Relaxed structures from a DFT study of atomic S adsorbed on hydroxylated anatase TiO2(001), with 4.7 terminal OH per nm²

They can include metastable forms and reference structures, such as a clean host or a free molecule. Learned potentials proposed many of the starting structures, and made any amorphous part.

A slab (H12O78STi36), relaxed in r2SCAN+rVV10 with the first 63 atoms held:
127
Lattice="11.3252 0 0 0 11.3252 0 0 0 29" pbc="T T F"
H 8.209 0.358 5
H 1.219 0.565 5.51
H 5.074 3.08 5.616
O 7.602 0.597 5.709
H 11.316 2.146 5.725
O 0.296 0.587 5.818
O 3.492 0.589 5.821
H 3.692 1.567 5.768
H 7.426 2.144 5.76
O 11.254 3.138 5.788
O 4.137 3.077 5.883
O 7.269 3.125 5.881
O 0.017 5.879 6.621
O 3.733 5.895 6.627
O 7.56 5.909 6.598
O 11.28 9.149 6.622
O 3.805 9.166 6.598
O 7.571 9.197 6.658
Ti 11.31 4.165 7.205
Ti 3.755 10.856 7.22
Ti 7.536 10.867 7.233
Ti 3.772 4.221 7.28
Ti 7.527 4.213 7.252
Ti 11.322 10.812 7.269
Ti -0.001 7.499 7.414
Ti 3.772 7.538 7.405
Ti 7.549 7.511 7.417
O 9.453 11.131 7.65
O 5.666 11.151 7.643
O 1.909 3.917 7.657
O 9.411 4.004 7.693
O 5.644 4.198 7.778
O 5.663 7.532 7.775
O 9.434 7.519 7.785
O 1.884 7.566 7.78
O 1.871 10.9 7.752
O 3.765 3.738 9.233
O 7.541 3.722 9.218
O 11.323 3.737 9.187
O 7.551 11.246 9.197
O 11.315 11.25 9.237
O 3.781 11.277 9.204
O 3.774 7.502 9.328
O 7.546 7.479 9.333
O 11.324 7.494 9.337
Ti 1.874 3.714 9.639
Ti 9.431 3.734 9.633
Ti 5.655 11.305 9.639
Ti 9.438 11.298 9.65
Ti 5.659 3.75 9.663
Ti 1.887 7.501 9.727
Ti 5.658 7.518 9.728
Ti 9.437 7.51 9.728
Ti 1.89 11.271 9.658
O 1.877 1.839 10.058
O 5.665 1.846 10.059
O 9.434 1.844 10.06
O 1.883 5.615 10.093
O 5.657 5.631 10.125
O 9.435 5.617 10.103
O 1.894 9.389 10.119
O 5.66 9.404 10.093
O 9.427 9.398 10.096
O 5.642 11.284 11.61
O 9.455 11.296 11.645
O 1.908 3.723 11.656
O 5.664 3.721 11.694
O 9.39 3.723 11.662
O 1.873 7.507 11.67
O 5.654 7.52 11.7
O 9.445 7.501 11.692
O 1.866 11.297 11.667
Ti 5.655 9.411 12.042
Ti 9.473 9.411 12.042
Ti 5.648 1.826 12.082
Ti 1.887 1.868 12.096
Ti 9.424 1.866 12.086
Ti 1.897 5.612 12.08
Ti 5.667 5.589 12.117
Ti 9.413 5.594 12.111
Ti 1.841 9.412 12.051
O 3.757 9.41 12.45
O 7.554 9.406 12.434
O 11.321 9.373 12.433
O 3.758 1.819 12.528
O 7.547 1.785 12.494
O 11.314 1.859 12.522
O 0.001 5.515 12.517
O 3.779 5.621 12.522
O 7.534 5.63 12.56
O 5.666 1.493 13.988
O 1.894 6.035 13.978
O 1.851 9.397 14.017
O 9.459 9.418 13.997
O 5.66 9.494 13.993
O 9.408 1.833 14.087
O 1.877 1.858 14.102
O 5.633 5.784 14.111
O 9.445 5.802 14.055
Ti 7.555 9.414 14.338
Ti 3.761 9.444 14.35
Ti 7.547 1.422 14.471
Ti 3.783 1.458 14.521
Ti 0.003 1.589 14.498
Ti 0.014 5.925 14.453
Ti 3.775 6.106 14.474
Ti 11.319 9.507 14.473
Ti 7.551 6.051 14.553
O 11.298 11.253 14.995
O 3.809 7.783 15.104
O 7.544 7.771 15.101
O 3.694 11.095 15.125
O 7.623 11.085 15.104
O 11.245 7.63 15.18
O 0.276 4.836 15.789
O 4.083 2.493 15.936
O 7.203 2.513 15.92
O 3.424 4.974 15.888
H 3.89 3.472 15.995
O 7.604 5.062 16.001
H 0.071 3.876 16.08
H 7.531 4.07 16.058
H 2.483 4.933 16.132
O 11.226 2.449 16.163
H 6.27 2.493 16.199
S 0.017 8.564 16.591
H 10.655 2.114 16.861

A slab (H12O78STi36), relaxed in r2SCAN+rVV10 with the first 63 atoms held:
127
Lattice="11.3252 0 0 0 11.3252 0 0 0 29" pbc="T T F"
H 8.209 0.358 5
H 1.219 0.565 5.51
H 5.074 3.08 5.616
O 7.602 0.597 5.709
H 11.316 2.146 5.725
O 0.296 0.587 5.818
O 3.492 0.589 5.821
H 3.692 1.567 5.768
H 7.426 2.144 5.76
O 11.254 3.138 5.788
O 4.137 3.077 5.883
O 7.269 3.125 5.881
O 0.017 5.879 6.621
O 3.733 5.895 6.627
O 7.56 5.909 6.598
O 11.28 9.149 6.622
O 3.805 9.166 6.598
O 7.571 9.197 6.658
Ti 11.31 4.165 7.205
Ti 3.755 10.856 7.22
Ti 7.536 10.867 7.233
Ti 3.772 4.221 7.28
Ti 7.527 4.213 7.252
Ti 11.322 10.812 7.269
Ti -0.001 7.499 7.414
Ti 3.772 7.538 7.405
Ti 7.549 7.511 7.417
O 9.453 11.131 7.65
O 5.666 11.151 7.643
O 1.909 3.917 7.657
O 9.411 4.004 7.693
O 5.644 4.198 7.778
O 5.663 7.532 7.775
O 9.434 7.519 7.785
O 1.884 7.566 7.78
O 1.871 10.9 7.752
O 3.765 3.738 9.233
O 7.541 3.722 9.218
O 11.323 3.737 9.187
O 7.551 11.246 9.197
O 11.315 11.25 9.237
O 3.781 11.277 9.204
O 3.774 7.502 9.328
O 7.546 7.479 9.333
O 11.324 7.494 9.337
Ti 1.874 3.714 9.639
Ti 9.431 3.734 9.633
Ti 5.655 11.305 9.639
Ti 9.438 11.298 9.65
Ti 5.659 3.75 9.663
Ti 1.887 7.501 9.727
Ti 5.658 7.518 9.728
Ti 9.437 7.51 9.728
Ti 1.89 11.271 9.658
O 1.877 1.839 10.058
O 5.665 1.846 10.059
O 9.434 1.844 10.06
O 1.883 5.615 10.093
O 5.657 5.631 10.125
O 9.435 5.617 10.103
O 1.894 9.389 10.119
O 5.66 9.404 10.093
O 9.427 9.398 10.096
O 5.644 11.284 11.61
O 9.456 11.297 11.645
O 1.91 3.723 11.656
O 5.665 3.721 11.694
O 9.39 3.723 11.662
O 1.874 7.506 11.671
O 5.654 7.52 11.7
O 9.446 7.501 11.692
O 1.867 11.297 11.666
Ti 5.656 9.411 12.042
Ti 9.474 9.411 12.042
Ti 5.651 1.826 12.082
Ti 1.889 1.867 12.097
Ti 9.426 1.867 12.086
Ti 1.898 5.611 12.081
Ti 5.667 5.589 12.116
Ti 9.413 5.594 12.11
Ti 1.842 9.412 12.051
O 3.758 9.411 12.449
O 7.555 9.406 12.434
O 11.322 9.373 12.433
O 3.761 1.818 12.528
O 7.55 1.785 12.496
O 11.316 1.859 12.522
O 0.001 5.515 12.518
O 3.78 5.621 12.522
O 7.535 5.63 12.56
O 5.669 1.495 13.989
O 1.895 6.027 13.981
O 1.852 9.398 14.017
O 9.46 9.418 13.997
O 5.661 9.494 13.993
O 9.411 1.836 14.088
O 1.879 1.854 14.099
O 5.633 5.785 14.11
O 9.445 5.802 14.054
Ti 3.761 9.444 14.35
Ti 7.556 9.415 14.338
Ti 7.55 1.424 14.473
Ti 3.785 1.458 14.521
Ti 0.005 1.588 14.499
Ti 0.013 5.923 14.454
Ti 3.776 6.105 14.475
Ti 11.32 9.506 14.472
Ti 7.552 6.052 14.553
O 11.299 11.252 14.996
O 3.808 7.783 15.103
O 7.544 7.772 15.101
O 3.696 11.095 15.126
O 7.625 11.086 15.104
O 11.248 7.629 15.177
O 0.267 4.834 15.791
O 4.08 2.492 15.937
O 7.206 2.513 15.923
O 3.432 4.977 15.893
H 3.891 3.472 15.997
O 7.604 5.061 16
H 0.073 3.875 16.088
H 7.531 4.07 16.058
H 2.494 4.94 16.144
O 11.246 2.442 16.167
H 6.274 2.49 16.206
S 0.016 8.561 16.589
H 10.714 2.084 16.884

A slab (H12O78STi36), relaxed in r2SCAN+rVV10 with the first 63 atoms held:
127
Lattice="11.3252 0 0 0 11.3252 0 0 0 29" pbc="T T F"
H 8.209 0.358 5
H 1.219 0.565 5.51
H 5.074 3.08 5.616
O 7.602 0.597 5.709
H 11.316 2.146 5.725
O 0.296 0.587 5.818
O 3.492 0.589 5.821
H 3.692 1.567 5.768
H 7.426 2.144 5.76
O 11.254 3.138 5.788
O 4.137 3.077 5.883
O 7.269 3.125 5.881
O 0.017 5.879 6.621
O 3.733 5.895 6.627
O 7.56 5.909 6.598
O 11.28 9.149 6.622
O 3.805 9.166 6.598
O 7.571 9.197 6.658
Ti 11.31 4.165 7.205
Ti 3.755 10.856 7.22
Ti 7.536 10.867 7.233
Ti 3.772 4.221 7.28
Ti 7.527 4.213 7.252
Ti 11.322 10.812 7.269
Ti -0.001 7.499 7.414
Ti 3.772 7.538 7.405
Ti 7.549 7.511 7.417
O 9.453 11.131 7.65
O 5.666 11.151 7.643
O 1.909 3.917 7.657
O 9.411 4.004 7.693
O 5.644 4.198 7.778
O 5.663 7.532 7.775
O 9.434 7.519 7.785
O 1.884 7.566 7.78
O 1.871 10.9 7.752
O 3.765 3.738 9.233
O 7.541 3.722 9.218
O 11.323 3.737 9.187
O 7.551 11.246 9.197
O 11.315 11.25 9.237
O 3.781 11.277 9.204
O 3.774 7.502 9.328
O 7.546 7.479 9.333
O 11.324 7.494 9.337
Ti 1.874 3.714 9.639
Ti 9.431 3.734 9.633
Ti 5.655 11.305 9.639
Ti 9.438 11.298 9.65
Ti 5.659 3.75 9.663
Ti 1.887 7.501 9.727
Ti 5.658 7.518 9.728
Ti 9.437 7.51 9.728
Ti 1.89 11.271 9.658
O 1.877 1.839 10.058
O 5.665 1.846 10.059
O 9.434 1.844 10.06
O 1.883 5.615 10.093
O 5.657 5.631 10.125
O 9.435 5.617 10.103
O 1.894 9.389 10.119
O 5.66 9.404 10.093
O 9.427 9.398 10.096
O 1.913 11.29 11.64
O 5.658 11.289 11.609
O 9.421 11.297 11.636
O 1.87 3.718 11.673
O 5.661 3.724 11.692
O 9.442 3.728 11.681
O 1.851 7.502 11.701
O 5.66 7.521 11.697
O 9.456 7.519 11.676
Ti 1.887 9.404 12.037
Ti 5.66 9.41 12.028
Ti 9.431 9.419 12.026
Ti 1.911 1.848 12.085
Ti 5.665 1.835 12.078
Ti 9.436 1.876 12.082
Ti 1.855 5.594 12.145
Ti 5.658 5.592 12.124
Ti 9.439 5.62 12.132
O 3.773 9.416 12.428
O 7.548 9.412 12.425
O 11.321 9.453 12.424
O 0 1.788 12.51
O 3.784 1.849 12.523
O 7.563 1.822 12.508
O 3.764 5.646 12.541
O 7.531 5.625 12.553
O 11.311 5.582 12.622
O 5.684 1.468 13.988
O 1.902 1.609 14.042
O 9.406 5.99 14.017
O 1.884 9.444 13.986
O 9.437 9.371 13.982
O 5.658 9.458 13.979
O 9.435 1.727 14.091
O 1.893 5.775 14.087
O 5.638 5.774 14.107
Ti 3.772 9.43 14.344
Ti 7.546 9.41 14.345
Ti 11.32 9.418 14.33
Ti 0.026 1.424 14.447
Ti 3.8 1.407 14.504
Ti 7.561 1.404 14.468
Ti 3.767 6.067 14.508
Ti 7.54 6.093 14.536
Ti 11.287 6.026 14.646
O 0.065 7.738 15.074
O 3.751 7.752 15.085
O 7.488 7.793 15.144
O 7.604 11.067 15.12
O 11.29 11.072 15.098
O 3.762 11.047 15.16
O 0.127 2.675 15.777
O 3.984 2.502 15.876
O 7.26 2.547 15.886
H 3.885 3.493 15.997
H 7.614 4.098 16.026
O 7.716 5.089 15.992
H 10.618 3.072 16.105
O 3.722 5.036 16.053
H 6.346 2.523 16.214
H 0.888 4.155 16.18
O 0.749 5.121 16.389
S 10.333 5.209 16.62
H 3.049 5.282 16.701

A slab (H12O78STi36), relaxed in r2SCAN+rVV10 with the first 63 atoms held:
127
Lattice="11.3252 0 0 0 11.3252 0 0 0 29" pbc="T T F"
H 8.209 0.358 5
H 1.219 0.565 5.51
H 5.074 3.08 5.616
O 7.602 0.597 5.709
H 11.316 2.146 5.725
O 0.296 0.587 5.818
O 3.492 0.589 5.821
H 3.692 1.567 5.768
H 7.426 2.144 5.76
O 11.254 3.138 5.788
O 4.137 3.077 5.883
O 7.269 3.125 5.881
O 0.017 5.879 6.621
O 3.733 5.895 6.627
O 7.56 5.909 6.598
O 11.28 9.149 6.622
O 3.805 9.166 6.598
O 7.571 9.197 6.658
Ti 11.31 4.165 7.205
Ti 3.755 10.856 7.22
Ti 7.536 10.867 7.233
Ti 3.772 4.221 7.28
Ti 7.527 4.213 7.252
Ti 11.322 10.812 7.269
Ti -0.001 7.499 7.414
Ti 3.772 7.538 7.405
Ti 7.549 7.511 7.417
O 9.453 11.131 7.65
O 5.666 11.151 7.643
O 1.909 3.917 7.657
O 9.411 4.004 7.693
O 5.644 4.198 7.778
O 5.663 7.532 7.775
O 9.434 7.519 7.785
O 1.884 7.566 7.78
O 1.871 10.9 7.752
O 3.765 3.738 9.233
O 7.541 3.722 9.218
O 11.323 3.737 9.187
O 7.551 11.246 9.197
O 11.315 11.25 9.237
O 3.781 11.277 9.204
O 3.774 7.502 9.328
O 7.546 7.479 9.333
O 11.324 7.494 9.337
Ti 1.874 3.714 9.639
Ti 9.431 3.734 9.633
Ti 5.655 11.305 9.639
Ti 9.438 11.298 9.65
Ti 5.659 3.75 9.663
Ti 1.887 7.501 9.727
Ti 5.658 7.518 9.728
Ti 9.437 7.51 9.728
Ti 1.89 11.271 9.658
O 1.877 1.839 10.058
O 5.665 1.846 10.059
O 9.434 1.844 10.06
O 1.883 5.615 10.093
O 5.657 5.631 10.125
O 9.435 5.617 10.103
O 1.894 9.389 10.119
O 5.66 9.404 10.093
O 9.427 9.398 10.096
O 5.667 11.29 11.617
O 9.417 11.298 11.648
O 1.869 3.72 11.671
O 5.625 3.721 11.679
O 9.476 3.726 11.661
O 1.885 7.514 11.674
O 5.675 7.51 11.706
O 9.422 7.503 11.687
O 1.882 11.289 11.655
Ti 1.887 9.413 12.049
Ti 5.704 9.408 12.045
Ti 9.388 9.413 12.043
Ti 5.641 1.832 12.076
Ti 1.88 1.855 12.101
Ti 9.433 1.873 12.087
Ti 1.884 5.61 12.089
Ti 5.655 5.583 12.11
Ti 9.456 5.601 12.107
O 3.782 9.405 12.448
O 7.546 9.385 12.433
O 11.312 9.382 12.441
O 3.751 1.814 12.521
O 11.312 1.778 12.541
O 7.551 1.866 12.49
O 7.548 5.532 12.548
O 0.008 5.605 12.532
O 3.774 5.628 12.515
O 5.662 1.579 13.985
O 9.463 5.862 14.048
O 1.901 6.012 13.996
O 9.411 9.413 14
O 1.881 9.454 14.007
O 5.687 9.516 14.004
O 1.873 1.758 14.092
O 9.416 1.883 14.098
O 5.628 5.716 14.102
Ti 3.785 9.45 14.347
Ti 11.308 9.421 14.335
Ti 3.779 1.456 14.52
Ti 11.322 1.482 14.518
Ti 7.546 1.566 14.468
Ti 7.567 5.889 14.501
Ti 0.019 6.096 14.505
Ti 3.776 6.094 14.474
Ti 7.549 9.538 14.48
O 7.483 7.624 15.122
O 3.837 7.779 15.081
O 11.31 7.801 15.126
O 3.748 11.097 15.136
O 11.259 11.139 15.065
O 7.651 11.244 15.05
O 4.036 2.495 15.944
O 7.658 4.876 15.898
O 0.217 5.041 15.909
O 3.438 4.996 15.921
O 7.099 2.486 16.027
H 3.849 3.476 16.006
H 0.09 4.059 16.045
O 11.323 2.496 16.075
H 7.46 3.894 16.086
H 2.509 5.01 16.206
H 6.151 2.449 16.253
S 7.523 8.528 16.558
H 10.951 2.141 16.888
